Relaxed surfaces of ScThLa2Ni4 (P21/m)

Miller indices refer to the conventional cell with roughly a = 7.3 Å, b = 4.2 Å, c = 10.8 Å, beta = 90.3°. A slab's termination, or an adsorbate's site, needn't be the most stable one. Unless it was free, the lattice is the bulk crystal's, which may come from another functional.

A (001) slab (4 La, 8 Ni, 2 Sc and 2 Th atoms), relaxed in r2SCAN:
16
Lattice="4.32 0 0 0 7.321 0 0 0 23.5419" pbc="T T F"
La 1.08 2.773 7.82
La 1.08 6.413 7.868
Ni 3.24 0.929 8.663
Ni 3.24 4.573 8.828
Ni 1.08 0.782 10.112
Ni 1.08 4.738 10.162
Th 3.24 2.618 10.734
Sc 3.24 6.486 10.67
Th 1.08 4.703 12.808
Sc 1.08 0.835 12.872
Ni 3.24 2.583 13.38
Ni 3.24 6.539 13.43
Ni 1.08 2.748 14.714
Ni 1.08 6.392 14.878
La 3.24 0.908 15.674
La 3.24 4.548 15.722

A (21-1) slab (16 La, 32 Ni, 8 Sc and 8 Th atoms), relaxed in r2SCAN with the first 32 atoms held:
64
Lattice="11.3245 0 0 -3.2493 10.9702 0 0 0 24.8758" pbc="T T F"
Ni 7.119 7.334 10.517
Ni 5.797 1.134 10.568
Ni 1.45 7.147 10.558
La -1.376 6.473 10.747
Sc 3.019 0.686 10.754
Ni 0.338 1.238 10.788
La 4.293 6.43 10.766
Th 8.816 0.674 10.921
Th 2.555 9.572 11.258
La 1.422 3.773 11.432
La 7.078 3.816 11.413
Ni -0.291 9.007 11.391
Sc 8.352 9.559 11.425
Ni 9.922 3.098 11.621
Ni 5.574 9.111 11.611
Ni 4.252 2.911 11.662
Ni 3.823 8.059 13.214
Ni 2.501 1.859 13.265
Ni -1.846 7.872 13.255
La 6.653 7.198 13.444
Sc -0.276 1.411 13.451
Ni 8.366 1.963 13.485
La 0.997 7.155 13.463
Th 5.52 1.398 13.618
Th -0.741 10.297 13.955
La 3.782 4.541 14.11
La 9.451 4.498 14.129
Ni 7.737 9.732 14.088
Sc 5.056 10.284 14.122
Ni 6.626 3.823 14.318
Ni 2.278 9.836 14.308
Ni 0.956 3.636 14.359
La 7.72 5.85 7.974
La 1.945 5.906 7.956
Ni 9.211 0.464 8.231
Ni -0.89 6.394 8.222
Th -2.375 10.949 8.237
Sc 3.108 10.932 8.204
Ni 4.89 6.308 8.26
Ni 3.73 0.496 8.379
La 4.677 3.055 8.622
La 10.379 3.13 8.655
Th 5.919 8.87 8.657
Sc 0.325 8.879 8.812
Ni 1.856 2.306 8.946
Ni 3.08 8.333 8.862
Ni -2.427 8.452 8.944
Ni 7.527 2.188 9.016
Ni 10.502 2.518 15.932
Ni 6.219 8.664 15.929
Ni 0.548 8.782 15.86
Ni 4.995 2.637 16.014
Sc 7.75 2.091 16.064
Th 2.157 2.1 16.218
La -2.304 7.84 16.221
La 3.398 7.915 16.254
Ni 4.346 10.474 16.497
Th 10.45 0.021 16.639
Ni 3.186 4.662 16.616
Ni -1.136 10.506 16.645
Sc 4.967 0.038 16.672
Ni 8.965 4.576 16.654
La 0.355 5.12 16.902
La 6.13 5.064 16.92

A (211) slab (16 La, 32 Ni, 8 Sc and 8 Th atoms), relaxed in r2SCAN with the first 32 atoms held:
64
Lattice="11.3245 0 0 3.3425 10.9421 0 0 0 24.9358" pbc="T T F"
Ni 10.844 4.313 10.524
Ni 5.189 4.496 10.58
Ni 9.596 10.449 10.589
La 8.014 5.176 10.749
Th 9.1 0.064 10.752
La 2.345 5.223 10.753
Ni 4.137 10.431 10.832
Sc 6.915 10.912 10.891
Sc 6.315 2.126 11.341
Ni 9.093 2.607 11.4
Th 0.787 2.032 11.48
La 10.885 7.816 11.479
La 5.216 7.863 11.483
Ni 3.634 2.589 11.643
Ni 8.041 8.543 11.652
Ni 13.711 8.725 11.708
Ni 7.548 3.614 13.228
Ni 1.893 3.797 13.284
Ni 6.301 9.751 13.293
La 4.718 4.477 13.452
La 10.374 4.524 13.457
Ni 12.166 9.732 13.536
Th 9.147 10.307 13.456
Sc 3.619 10.213 13.595
Sc 3.019 1.427 14.045
Ni 5.797 1.908 14.104
Th 8.816 1.334 14.184
La 7.589 7.117 14.183
La 13.245 7.164 14.187
Ni 11.662 1.89 14.347
Ni 4.745 7.844 14.356
Ni 10.415 8.026 14.412
La 11.292 5.708 7.974
La 5.773 5.798 7.973
Ni 9.621 0.102 8.173
Th 1.172 0.664 8.15
Ni 8.534 5.301 8.222
Sc 6.858 0.708 8.312
Ni 2.887 5.209 8.252
Ni 4.126 0.19 8.402
Sc 9.595 2.761 8.749
La 2.81 8.471 8.723
La 8.475 8.532 8.654
Th 4.093 2.732 8.808
Ni 1.148 3.186 8.863
Ni 6.927 3.256 8.999
Ni 11.274 9.296 8.983
Ni 5.637 9.411 9.029
Ni 4.297 2.929 15.907
Ni 3.008 9.084 15.937
Ni 9.985 3.043 15.953
Ni 8.786 9.153 16.073
Th 5.841 9.608 16.128
La 7.124 3.868 16.212
Sc 11.664 9.578 16.186
La 1.459 3.808 16.282
Ni 2.466 1.207 16.534
Sc 11.058 0.689 16.624
Ni 12.725 7.039 16.714
Ni 7.047 7.131 16.683
Th 5.42 0.733 16.785
Ni 8.295 1.295 16.762
La 4.161 6.542 16.963
La 9.966 6.632 16.961

A (210) slab (16 La, 32 Ni, 8 Sc and 8 Th atoms), relaxed in r2SCAN with the first 32 atoms held:
64
Lattice="10.5943 0 0 -0.0498 11.3244 0 0 0 25.5576" pbc="T T F"
Ni 7.563 0.943 10.642
La 3.932 0.968 10.613
Ni 2.982 3.79 10.623
La 3.861 6.623 10.62
Ni 7.347 6.611 10.635
Ni 3.148 9.446 10.631
La 6.634 9.434 10.645
La 6.612 3.765 10.653
Ni 1.548 5.534 11.906
Th 9.518 5.515 11.928
Ni 8.926 8.359 11.913
Sc 1.056 8.31 11.971
Th 1.026 2.513 12.13
Ni 1.569 10.994 12.145
Sc 9.439 11.043 12.087
Ni 8.996 2.494 12.152
Ni 3.198 1.417 13.424
La 6.684 1.405 13.438
Ni 7.563 4.239 13.435
La 3.932 4.264 13.405
Ni 2.982 7.086 13.416
La 6.612 7.061 13.446
La 3.861 9.919 13.413
Ni 7.347 9.907 13.427
Ni 8.976 0.331 14.706
Ni 1.548 8.83 14.699
Th 9.518 8.811 14.721
Sc 1.106 0.281 14.764
Ni 1.619 2.965 14.938
Sc 9.489 3.015 14.879
Th 1.026 5.809 14.923
Ni 8.996 5.79 14.945
La 6.657 0.296 7.823
La 3.803 3.25 7.818
La 6.693 6.053 7.827
La 3.856 8.803 7.811
Ni 3.348 0.329 8.217
Ni 7.061 3.11 8.217
Ni 3.471 6.022 8.171
Ni 7.137 8.909 8.192
Th 9.513 2.185 9.161
Ni 1.544 2.113 9.299
Ni 8.893 4.993 9.295
Sc 1.068 5.057 9.26
Th 0.957 10.49 9.318
Ni 1.585 7.712 9.417
Sc 9.45 7.75 9.364
Ni 8.939 10.512 9.389
Ni 3.042 10.377 16.149
Ni 7.428 1.866 16.201
Ni 3.138 4.676 16.215
La 3.922 7.516 16.245
Ni 7.592 7.535 16.185
La 6.604 10.33 16.301
La 3.924 1.837 16.389
La 6.716 4.658 16.422
Ni 1.435 0.963 17.215
Ni 9.143 3.844 17.204
Ni 1.595 6.442 17.405
Ni 9.118 9.281 17.373
Th 9.471 0.96 17.499
Sc 1.079 3.669 17.47
Sc 9.559 6.489 17.52
Th 1.117 9.385 17.558

A (010) slab (12 La, 24 Ni, 6 Sc and 6 Th atoms), relaxed in r2SCAN:
48
Lattice="7.321 0 0 0.0721 10.5941 0 0 0 26.4399" pbc="T T F"
La 0.927 3.6 7.761
La 4.59 3.859 7.835
Th 2.77 9.444 7.894
Ni 0.989 7.474 8.003
Ni 2.919 1.511 8.146
Ni 6.271 1.534 8.145
Ni 4.595 7.452 8.077
Sc 6.462 9.431 8.174
Ni 2.72 3.265 9.913
Ni 6.462 3.349 9.905
Sc 0.886 1.092 10.01
La 2.762 6.491 9.965
La 6.469 6.541 9.956
Ni 4.644 8.933 10.038
Ni 0.927 8.987 9.991
Th 4.659 1.093 10.144
Ni 0.949 7.337 12.145
Sc 6.536 9.449 12.087
Th 2.652 9.507 12.148
Ni 2.597 1.631 12.188
Ni 6.602 1.63 12.18
La 0.918 3.898 12.151
La 4.598 4.004 12.169
Ni 4.628 7.462 12.164
Th 4.741 1.087 14.292
Ni 2.765 3.132 14.276
Ni 6.444 3.257 14.295
La 2.795 6.59 14.27
La 6.475 6.696 14.289
Ni 0.791 8.964 14.259
Ni 4.796 8.963 14.252
Sc 0.857 1.145 14.353
Th 2.734 9.501 16.296
Ni 6.466 1.607 16.449
Ni 2.749 1.661 16.402
Sc 6.507 9.502 16.43
La 0.924 4.053 16.483
La 4.631 4.103 16.475
Ni 0.931 7.245 16.535
Ni 4.673 7.329 16.527
Sc 0.931 1.163 18.266
Ni 1.122 9.06 18.295
Ni 4.474 9.083 18.294
Ni 2.798 3.143 18.363
Ni 6.404 3.12 18.437
Th 4.623 1.15 18.546
La 2.803 6.735 18.605
La 6.466 6.994 18.679

A (121) slab (24 La, 48 Ni, 12 Sc and 12 Th atoms), relaxed in r2SCAN with the first 36 atoms held:
96
Lattice="12.8367 0 0 -4.5684 12.8329 0 0 0 27.8523" pbc="T T F"
Ni 0.161 3.22 11.888
La 10.137 3.159 11.91
Ni 8.107 9.612 11.897
La -1.869 9.674 11.875
Ni 5.066 2.311 12.213
Th 2.333 1.834 12.384
Ni 0.984 7.788 12.549
Sc 3.705 8.023 12.465
Ni 11.072 0.642 12.809
La 8.026 0.331 12.921
La 8.945 6.812 12.898
Ni 5.899 6.501 13.009
Ni -1.419 12.189 13.269
Th 1.801 5.31 13.435
Sc -4.139 11.953 13.354
Ni -0.932 4.833 13.605
Ni 3.973 3.923 13.931
La 6.834 3.985 13.909
La 1.435 10.303 13.944
Ni 4.295 10.364 13.922
Ni 9.2 9.454 14.247
Th 6.468 8.977 14.418
Sc -0.43 2.334 14.499
Ni 9.687 2.098 14.583
Ni 2.369 7.786 14.843
La 4.811 1.123 14.932
Ni 1.765 0.812 15.043
La -0.677 7.475 14.955
Ni 7.284 6.5 15.303
Sc 4.564 6.264 15.388
Th 5.935 12.454 15.469
Ni 3.202 11.976 15.639
La -1.869 11.128 15.942
La 10.137 4.613 15.978
Ni 0.161 4.675 15.956
Ni 8.107 11.067 15.964
La 10.966 1.895 7.913
Th 3.082 0.256 8.35
Ni 0.595 0.489 8.532
Sc 3.719 6.363 8.633
Ni 1.032 5.821 8.718
La 3.746 11.481 8.729
Ni 0.82 11.695 8.686
La 9.086 5.611 8.904
Ni 6.623 12.232 9.015
Ni 6.034 5.214 9.218
Th 1.589 3.49 9.356
Sc 8.815 10.671 9.406
Ni -1.318 10.76 9.437
Ni -1.139 3.851 9.485
La 6.738 2.528 9.676
La 1.389 8.836 9.703
Ni 4.095 8.69 9.922
Ni 3.912 2.435 9.968
Th 6.441 7.568 10.345
Ni 9.218 7.982 10.303
Ni 9.569 0.695 10.385
Sc 12.407 0.931 10.716
Ni 2.386 6.32 10.774
La -0.683 6.054 10.943
Ni -2.728 12.33 10.878
La 0.511 12.428 11.098
Ni 7.434 4.985 11.251
Sc 4.575 4.81 11.37
Th 5.913 11.014 11.429
Ni 3.26 10.511 11.459
Th 2.356 3.273 16.423
Ni 5.009 3.776 16.393
Sc 3.693 9.477 16.483
Ni 0.835 9.302 16.601
La 7.757 1.859 16.754
La 8.951 8.233 16.909
Ni 10.997 1.957 16.974
Sc 0.429 0.523 17.136
Ni 5.882 7.967 17.079
Ni 3.268 0.759 17.467
Ni -0.95 6.305 17.55
Th 1.828 6.72 17.507
Ni 4.174 5.597 17.93
Ni 4.356 11.852 17.884
La 6.879 5.451 18.149
La 1.53 11.759 18.176
Ni 9.586 3.527 18.415
Sc -0.547 3.616 18.447
Ni -3.429 10.436 18.367
Th 6.679 10.798 18.496
Ni 2.234 9.073 18.635
Ni 1.645 2.055 18.837
La -0.818 8.677 18.948
La 4.523 2.806 19.123
Ni 7.236 8.466 19.134
Ni 7.448 2.592 19.166
Sc 4.549 7.924 19.219
Ni 12.242 0.965 19.32
Th 9.754 1.198 19.503
La -2.697 12.392 19.939

A (10-1) slab (8 La, 16 Ni, 4 Sc and 4 Th atoms), relaxed in r2SCAN with the first 12 atoms held:
32
Lattice="4.32 0 0 0 12.9187 0 0 0 27.1129" pbc="T T F"
Ni 3.24 5.948 11.778
La 3.24 2.87 12.046
La 1.08 12.461 12.03
Ni 1.08 9.63 12.101
Ni 3.24 10.844 13.123
Th 3.24 8.094 13.289
Th 1.08 5.174 13.824
Ni 1.08 2.425 13.99
Ni 3.24 3.638 15.012
La 3.24 0.808 15.083
La 1.08 10.398 15.067
Ni 1.08 7.32 15.335
Th 1.08 9.409 7.956
Ni 1.08 6.869 8.266
La 1.08 1.102 8.807
Ni 3.24 7.964 8.927
La 3.24 5.005 9.002
Ni 1.08 11.356 9.6
Ni 3.24 0.001 10.086
Sc 3.24 10.119 10.501
Sc 1.08 7.373 10.673
Ni 1.08 4.778 11.035
Ni 3.24 8.491 16.078
Sc 3.24 5.896 16.44
Sc 1.08 3.149 16.612
Ni 1.08 0.349 17.027
Ni 3.24 1.913 17.513
La 1.08 8.263 18.111
Ni 1.08 5.305 18.186
La 3.24 12.166 18.306
Ni 3.24 6.4 18.846
Th 3.24 3.86 19.156

A (110) slab (12 La, 24 Ni, 6 Sc and 6 Th atoms), relaxed in r2SCAN with the first 16 atoms held:
48
Lattice="8.5005 0 0 0.0621 10.5942 0 0 0 25.8839" pbc="T T F"
Ni 4.018 3.008 11.541
Ni 8.402 1.619 11.624
La 4.073 6.638 11.56
Sc 8.382 9.489 11.585
Th 5.707 1.043 12.544
La 1.346 3.903 12.469
Ni 1.382 7.389 12.478
Ni 5.779 9.012 12.559
Ni 2.784 1.582 13.325
Th 2.855 9.551 13.34
Ni 7.18 3.205 13.406
La 7.217 6.691 13.415
Sc 0.181 1.105 14.299
La 4.49 3.956 14.324
Ni 4.545 7.586 14.343
Ni 0.161 8.975 14.26
La 6.162 6.668 7.891
Sc 2.012 9.358 8.089
Ni 6.263 3.441 8.292
Ni 2.606 1.151 8.377
La 3.487 3.789 8.562
Th 8.031 1.128 8.806
Ni 3.67 7.405 8.88
Ni 7.996 9.052 8.958
Ni 5.001 1.63 9.598
Th 5.057 9.648 9.568
Ni 0.994 3.111 9.71
La 0.908 6.608 9.697
Ni 6.704 7.526 10.5
Ni 2.374 8.925 10.578
Sc 2.378 1.061 10.744
La 6.695 4.003 10.65
Sc 6.184 9.533 15.14
La 1.867 6.591 15.233
Ni 6.189 1.67 15.306
Ni 1.859 3.068 15.384
La 7.654 3.986 16.187
Ni 7.569 7.483 16.174
Th 3.506 0.946 16.316
Ni 3.561 8.964 16.286
Ni 0.566 1.543 16.926
Ni 4.892 3.189 17.004
Th 0.531 9.467 17.078
La 5.076 6.806 17.322
Ni 5.957 9.443 17.507
Ni 2.3 7.153 17.592
Sc 6.551 1.236 17.795
La 2.4 3.926 17.993

A (12-1) slab (24 La, 48 Ni, 12 Sc and 12 Th atoms), relaxed in r2SCAN with the first 36 atoms held:
96
Lattice="12.9187 0 0 4.5394 12.7607 0 0 0 27.6538" pbc="T T F"
Ni 6.614 4.33 11.648
Th 9.364 4.173 11.704
Ni 10.844 9.894 11.941
Th 8.094 10.05 11.885
La 3.731 2.485 12.311
Ni 13.82 2.552 12.287
La 15.789 8.881 12.306
Ni 5.948 8.628 12.397
Ni 8.872 1.599 12.63
Sc 11.532 1.158 12.789
Sc 10.116 7.416 12.833
Ni 12.776 6.975 12.991
Ni 7.32 12.706 13.225
Ni 7.828 6.023 13.334
La 4.998 6.089 13.31
La 10.398 12.454 13.316
Th 5.174 11.284 13.736
Ni 15.343 11.441 13.68
Th 12.284 4.401 13.917
Ni 2.115 4.244 13.974
La 7.06 3.232 14.338
La 12.461 9.597 14.344
Ni 9.63 9.663 14.32
Ni 10.138 2.979 14.429
Ni 4.682 8.711 14.662
Sc 7.342 8.27 14.821
Sc 1.387 1.767 14.865
Ni 4.047 1.326 15.024
La 9.187 0.44 15.343
La 14.588 6.805 15.348
Ni 11.51 7.057 15.257
Ni 12.018 0.373 15.366
Ni 6.614 5.792 15.712
Th 9.364 5.635 15.769
Th 8.094 11.513 15.95
Ni 10.844 11.356 16.006
Th 7.977 8.433 7.898
Ni 10.564 8.36 8.018
La 2.446 0.628 8.097
La 15.542 7.679 8.219
Sc 15.093 12.179 8.468
Ni 5.691 7.55 8.599
Ni 13.232 10.535 8.831
Sc 10.188 6.013 9.018
Ni 12.874 5.588 9.171
Ni 7.604 10.959 9.193
La 10.382 11.018 9.153
Ni 12.62 0.296 9.328
La 5.052 4.782 9.258
Ni 7.9 4.743 9.49
Th 5.122 10.056 9.613
Th 12.351 2.913 9.726
Ni 15.291 9.84 9.68
La 7.484 1.925 10.008
Ni 2.206 2.664 9.967
La 12.479 8.211 10.271
Ni 9.491 8.277 10.25
Ni 10.402 1.192 10.427
Ni 4.376 7.21 10.584
Sc 7.247 6.891 10.835
Ni 8.476 12.647 10.79
Sc 1.402 0.355 11.101
Ni 11.578 5.517 11.237
Ni 16.444 11.741 11.233
La 14.648 5.308 11.252
La 13.573 11.735 11.405
La 3.885 3.95 16.249
Ni 13.933 3.945 16.421
Ni 5.88 10.168 16.417
La 15.729 10.377 16.402
Sc 11.517 2.57 16.552
Sc 10.211 8.794 16.819
Ni 8.982 3.039 16.864
Ni 13.082 8.475 17.07
Ni 2.516 1.733 17.226
Ni 7.967 7.409 17.403
La 4.979 7.475 17.383
La 5.434 1 17.646
Ni 10.713 0.261 17.686
Th 0.567 0.012 17.928
Th 12.336 5.63 18.041
Ni 2.167 5.846 17.974
Ni 9.558 10.942 18.164
Ni 13.217 2.629 18.326
La 12.406 10.903 18.396
La 7.076 4.668 18.501
Ni 9.854 4.727 18.461
Ni 4.584 10.098 18.483
Sc 7.27 9.673 18.636
Ni 4.227 5.151 18.823
Ni 11.767 8.136 19.054
Sc 2.365 3.506 19.186
La 14.835 8.006 19.435
La 10.473 2.297 19.556
Ni 6.894 7.325 19.635
Th 9.481 7.253 19.756

A (311) slab (20 La, 40 Ni, 10 Sc and 10 Th atoms), relaxed in r2SCAN:
80
Lattice="11.4412 0 0 -4.9395 14.0413 0 0 0 26.4457" pbc="T T F"
La 0.229 13.326 7.858
Th -3.976 11.384 8.624
Ni 6.27 13.786 8.646
Sc 2.069 0.69 8.847
Ni 9.589 1.578 8.759
La 2.521 8.695 8.967
La 3.999 12.525 9.075
Ni 1.423 11.157 9.222
Ni -1.595 12.451 9.509
Ni 8.084 8.762 9.619
Th -0.924 9.691 9.643
La 4.081 3.593 9.837
Sc -2.076 6.401 9.796
La 5.835 7.204 9.878
Ni 5.613 10.085 9.929
Ni 9.452 3.689 9.978
Ni 2.87 6.084 9.98
Ni 4.29 0.812 10.189
Ni 0.352 7.23 10.415
Sc 0.644 4.569 10.501
La 7.339 1.9 10.712
Ni 7.278 4.894 10.685
Th 10.84 1.295 10.894
Ni 2.032 2.104 11.049
Ni 6.204 12.424 11.016
La 0.743 12.638 11.347
Ni 1.009 9.625 11.391
Ni 7.91 7.181 11.85
Sc 7.517 9.976 11.818
Th -2.767 13.295 11.873
Ni 3.991 13.655 11.861
La 4.061 10.708 12.126
Ni -1.361 10.81 12.227
Ni 2.529 4.224 12.279
La 2.424 7.138 12.27
Th 9.103 4.506 12.57
Sc -1.017 8.035 12.57
Ni 5.632 8.274 12.628
Ni 0.242 5.505 12.976
La 5.565 5.274 13.07
La 4.199 1.94 13.375
Ni 9.522 1.709 13.47
Ni -0.808 12.982 13.817
Th 0.661 2.708 13.876
Sc 5.841 13.221 13.875
La 7.34 0.077 14.176
Ni 7.235 2.99 14.167
Ni 6.185 10.446 14.219
La 0.763 10.547 14.319
Ni 1.854 0.033 14.596
Ni 0.833 7.6 14.584
Th 7.591 7.96 14.573
Sc -2.693 11.28 14.628
La 4.082 8.617 15.099
Ni 3.815 11.631 15.054
Ni 7.732 5.111 15.397
Ni -1.379 8.831 15.429
Th -1.076 5.92 15.552
La 2.425 5.314 15.733
Ni 2.486 2.32 15.761
Sc 9.12 2.645 15.945
Ni 4.472 14.025 16.031
Ni 5.474 6.402 16.257
Ni 6.894 1.13 16.466
Ni 0.312 3.525 16.468
Ni -0.789 11.17 16.517
La 3.929 0.01 16.568
Sc 0.399 0.814 16.65
La 5.683 3.621 16.609
Th 5.749 11.565 16.803
Ni -3.26 12.493 16.827
Ni 6.42 8.804 16.937
Ni 3.402 10.099 17.224
La 0.826 8.731 17.371
La 2.303 12.561 17.479
Sc 7.695 6.524 17.599
Ni 0.175 5.636 17.687
Ni -1.446 7.469 17.8
Th -2.641 9.871 17.822
La 4.596 7.929 18.587
